Relaxed surfaces of CN3Be2OB (P1)

Miller indices refer to the conventional cell with roughly a = 4.5 Å, b = 5.2 Å, c = 3.5 Å, alpha = 68.1°, beta = 102.3°, gamma = 90.0°. A slab's termination, or an adsorbate's site, needn't be the most stable one. Unless it was free, the lattice is the bulk crystal's, which may come from another functional.

A (001) slab (4 B, 8 Be, 4 C, 12 N and 4 O atoms), relaxed in r2SCAN+rVV10 with the first 16 atoms held:
32
Lattice="4.3994 0 0 -0.0084 5.1976 0 0 0 22.9002" pbc="T T F"
B 1.446 0.147 9.894
N 2.901 0.182 9.908
N 0.605 1.308 9.895
C 3.623 1.353 9.881
N 3.034 2.533 9.851
Be 1.47 2.655 9.904
Be 3.698 3.975 9.86
O 0.841 4.078 9.901
Be 2.975 0.143 13.001
O 0.118 0.245 13.042
B 0.715 1.512 13.035
N 2.169 1.547 13.049
C 2.892 2.718 13.022
N 4.273 2.673 13.036
N 2.302 3.898 12.992
Be 0.739 4.02 13.045
N 3.758 1.154 6.686
Be 2.194 1.274 6.73
Be 0.023 2.594 6.732
O 1.565 2.698 6.745
B 2.162 3.965 6.735
N 3.616 3.999 6.737
N 1.321 5.125 6.724
C 4.339 5.171 6.712
N 1.571 0.066 16.188
Be 0.007 0.185 16.204
Be 2.238 1.509 16.165
O 3.78 1.608 16.187
N 1.43 2.911 16.199
B 4.375 2.876 16.192
N 3.533 4.036 16.201
C 2.152 4.08 16.198
